Relaxed structures from a DFT study of an adlayer of AlF on Rh(111)

They can include metastable forms and reference structures, such as a clean host or a free molecule. Learned potentials proposed many of the starting structures, and made any amorphous part.

A slab (Al16F16Rh64), relaxed in rev-vdW-DF2 with the first 32 atoms held:
96
Lattice="10.7803 0 0 -5.3901 9.336 0 0 0 22.5" pbc="T T F"
Rh 0 1.556 6
Rh 2.695 1.556 6
Rh 5.39 1.556 6
Rh 8.085 1.556 6
Rh -1.347 3.89 6
Rh 1.347 3.89 6
Rh 4.043 3.89 6
Rh 6.738 3.89 6
Rh -2.695 6.224 6
Rh 0 6.224 6
Rh 2.695 6.224 6
Rh 5.39 6.224 6
Rh -4.043 8.558 6
Rh -1.348 8.558 6
Rh 1.348 8.558 6
Rh 4.043 8.558 6
Rh 1.347 0.778 8.2
Rh 4.043 0.778 8.2
Rh 6.738 0.778 8.2
Rh 9.433 0.778 8.2
Rh 0 3.112 8.2
Rh 2.695 3.112 8.2
Rh 5.39 3.112 8.2
Rh 8.085 3.112 8.2
Rh -1.347 5.446 8.2
Rh 1.347 5.446 8.2
Rh 4.043 5.446 8.2
Rh 6.738 5.446 8.2
Rh -2.695 7.78 8.2
Rh 0 7.78 8.2
Rh 2.695 7.78 8.2
Rh 5.39 7.78 8.2
Rh 0.001 0 10.372
Rh 2.696 0 10.372
Rh 5.391 0 10.372
Rh 8.086 0 10.372
Rh -1.347 2.334 10.372
Rh 1.349 2.334 10.372
Rh 4.043 2.334 10.372
Rh 6.739 2.334 10.372
Rh -2.694 4.668 10.372
Rh 0.001 4.668 10.372
Rh 2.696 4.668 10.372
Rh 5.391 4.668 10.372
Rh -4.042 7.002 10.372
Rh -1.347 7.002 10.372
Rh 1.348 7.002 10.372
Rh 4.043 7.002 10.372
Rh 0.009 1.552 12.658
Rh 2.704 1.552 12.659
Rh 5.399 1.552 12.659
Rh 8.094 1.552 12.659
Rh -1.339 3.886 12.659
Rh 1.356 3.886 12.658
Rh 4.051 3.886 12.658
Rh 6.747 3.886 12.659
Rh -2.686 6.22 12.659
Rh 0.009 6.22 12.658
Rh 2.704 6.22 12.659
Rh 5.399 6.22 12.658
Rh -4.034 8.554 12.659
Rh -1.339 8.554 12.659
Rh 1.356 8.554 12.659
Rh 4.051 8.554 12.658
Al -1.341 2.331 14.522
Al 1.354 2.332 14.522
Al 4.049 2.332 14.522
Al 6.745 2.332 14.522
Al -2.689 4.665 14.523
Al 0.007 4.665 14.522
Al 2.702 4.665 14.521
Al 5.397 4.666 14.521
Al -4.036 6.999 14.522
Al -1.34 6.999 14.522
Al 1.355 6.999 14.522
Al 4.05 7 14.522
Al -5.383 9.334 14.522
Al -2.688 9.333 14.524
Al 0.007 9.333 14.522
Al 2.702 9.333 14.522
F 1.353 0.776 15.796
F 4.048 0.775 15.796
F 6.743 0.775 15.795
F 9.439 0.775 15.795
F 0.006 3.11 15.795
F 2.701 3.11 15.796
F 5.396 3.11 15.795
F 8.09 3.109 15.796
F -1.341 5.444 15.796
F 1.353 5.444 15.795
F 4.048 5.444 15.795
F 6.743 5.444 15.796
F -2.689 7.776 15.796
F 0.005 7.778 15.795
F 2.701 7.778 15.796
F 5.397 7.778 15.795

A slab (Al16F16Rh64), relaxed in rev-vdW-DF2 with the first 32 atoms held:
96
Lattice="10.7803 0 0 -5.3901 9.336 0 0 0 22.5" pbc="T T F"
Rh 0 1.556 6
Rh 2.695 1.556 6
Rh 5.39 1.556 6
Rh 8.085 1.556 6
Rh -1.347 3.89 6
Rh 1.347 3.89 6
Rh 4.043 3.89 6
Rh 6.738 3.89 6
Rh -2.695 6.224 6
Rh 0 6.224 6
Rh 2.695 6.224 6
Rh 5.39 6.224 6
Rh -4.043 8.558 6
Rh -1.348 8.558 6
Rh 1.348 8.558 6
Rh 4.043 8.558 6
Rh 1.347 0.778 8.2
Rh 4.043 0.778 8.2
Rh 6.738 0.778 8.2
Rh 9.433 0.778 8.2
Rh 0 3.112 8.2
Rh 2.695 3.112 8.2
Rh 5.39 3.112 8.2
Rh 8.085 3.112 8.2
Rh -1.347 5.446 8.2
Rh 1.347 5.446 8.2
Rh 4.043 5.446 8.2
Rh 6.738 5.446 8.2
Rh -2.695 7.78 8.2
Rh 0 7.78 8.2
Rh 2.695 7.78 8.2
Rh 5.39 7.78 8.2
Rh -0.001 0 10.37
Rh 2.694 0 10.37
Rh 5.39 0 10.37
Rh 8.085 0 10.37
Rh -1.348 2.334 10.37
Rh 1.347 2.334 10.37
Rh 4.042 2.334 10.37
Rh 6.737 2.334 10.37
Rh -2.696 4.668 10.37
Rh -0.001 4.668 10.37
Rh 2.694 4.668 10.369
Rh 5.389 4.668 10.37
Rh -4.043 7.002 10.37
Rh -1.348 7.002 10.37
Rh 1.347 7.002 10.37
Rh 4.042 7.002 10.37
Rh 0.009 1.551 12.668
Rh 2.704 1.551 12.668
Rh 5.399 1.551 12.668
Rh 8.094 1.551 12.667
Rh -1.339 3.885 12.668
Rh 1.356 3.885 12.668
Rh 4.051 3.885 12.667
Rh 6.746 3.885 12.668
Rh -2.686 6.219 12.668
Rh 0.009 6.219 12.668
Rh 2.704 6.219 12.667
Rh 5.399 6.219 12.668
Rh -4.034 8.553 12.668
Rh -1.339 8.553 12.668
Rh 1.356 8.553 12.668
Rh 4.052 8.553 12.668
Al 1.355 0.774 14.535
Al 4.05 0.774 14.535
Al 6.745 0.774 14.535
Al 9.44 0.774 14.535
Al 0.008 3.108 14.536
Al 2.703 3.108 14.535
Al 5.398 3.108 14.535
Al 8.093 3.107 14.535
Al -1.34 5.442 14.535
Al 1.355 5.442 14.535
Al 4.05 5.442 14.535
Al 6.745 5.442 14.535
Al -2.688 7.776 14.535
Al 0.007 7.776 14.535
Al 2.702 7.776 14.535
Al 5.398 7.776 14.535
F -1.341 2.33 15.807
F 1.355 2.329 15.807
F 4.05 2.33 15.807
F 6.745 2.329 15.807
F -2.687 4.664 15.807
F 0.009 4.664 15.807
F 2.703 4.663 15.807
F 5.399 4.663 15.807
F -4.035 6.997 15.807
F -1.339 6.998 15.807
F 1.356 6.998 15.807
F 4.05 6.997 15.807
F -5.382 9.332 15.807
F -2.688 9.331 15.807
F 0.008 9.332 15.807
F 2.703 9.331 15.807

A slab (Al16F16Rh64), relaxed in rev-vdW-DF2 with the first 32 atoms held:
96
Lattice="10.7803 0 0 -5.3901 9.336 0 0 0 22.5" pbc="T T F"
Rh 0 1.556 6
Rh 2.695 1.556 6
Rh 5.39 1.556 6
Rh 8.085 1.556 6
Rh -1.347 3.89 6
Rh 1.347 3.89 6
Rh 4.043 3.89 6
Rh 6.738 3.89 6
Rh -2.695 6.224 6
Rh 0 6.224 6
Rh 2.695 6.224 6
Rh 5.39 6.224 6
Rh -4.043 8.558 6
Rh -1.348 8.558 6
Rh 1.348 8.558 6
Rh 4.043 8.558 6
Rh 1.347 0.778 8.2
Rh 4.043 0.778 8.2
Rh 6.738 0.778 8.2
Rh 9.433 0.778 8.2
Rh 0 3.112 8.2
Rh 2.695 3.112 8.2
Rh 5.39 3.112 8.2
Rh 8.085 3.112 8.2
Rh -1.347 5.446 8.2
Rh 1.347 5.446 8.2
Rh 4.043 5.446 8.2
Rh 6.738 5.446 8.2
Rh -2.695 7.78 8.2
Rh 0 7.78 8.2
Rh 2.695 7.78 8.2
Rh 5.39 7.78 8.2
Rh 0 0 10.371
Rh 2.695 0 10.372
Rh 5.39 -0.001 10.371
Rh 8.085 -0.001 10.371
Rh 1.348 2.334 10.371
Rh 4.043 2.333 10.372
Rh 6.737 2.333 10.372
Rh 9.432 2.333 10.371
Rh -0.001 4.667 10.372
Rh 2.695 4.667 10.371
Rh 5.39 4.667 10.371
Rh 8.084 4.667 10.371
Rh -4.043 7.002 10.37
Rh -1.348 7.001 10.37
Rh 1.347 7.001 10.371
Rh 4.043 7.001 10.371
Rh 8.092 1.55 12.657
Rh 0.007 1.551 12.655
Rh 2.703 1.55 12.656
Rh 5.398 1.55 12.656
Rh -1.34 3.884 12.658
Rh 1.356 3.884 12.657
Rh 4.05 3.884 12.657
Rh 6.745 3.884 12.657
Rh -2.687 6.218 12.655
Rh 0.008 6.219 12.658
Rh 2.704 6.219 12.657
Rh 5.399 6.219 12.655
Rh -4.035 8.553 12.656
Rh -1.34 8.552 12.655
Rh 1.356 8.552 12.655
Rh 4.051 8.552 12.656
Al -1.341 2.33 14.521
Al 1.353 2.33 14.52
Al 4.048 2.329 14.521
Al 6.744 2.33 14.522
Al -2.687 4.664 14.521
Al 0.009 4.665 14.521
Al 2.703 4.665 14.521
Al 5.397 4.664 14.52
Al -4.035 6.996 14.518
Al -1.34 6.997 14.52
Al 1.356 6.998 14.52
Al 4.05 6.997 14.519
Al -5.384 9.332 14.519
Al -2.689 9.33 14.52
Al 0.006 9.331 14.518
Al 2.702 9.332 14.519
F 1.346 0.769 15.792
F 4.043 0.77 15.793
F 6.741 0.771 15.792
F 9.434 0.769 15.792
F 0.004 3.107 15.793
F 2.696 3.105 15.793
F 5.393 3.107 15.794
F 8.09 3.108 15.795
F -1.343 5.442 15.793
F 1.351 5.441 15.792
F 4.045 5.441 15.791
F 6.741 5.442 15.792
F -2.697 7.772 15.792
F 0.001 7.774 15.79
F 2.693 7.773 15.79
F 5.386 7.77 15.791
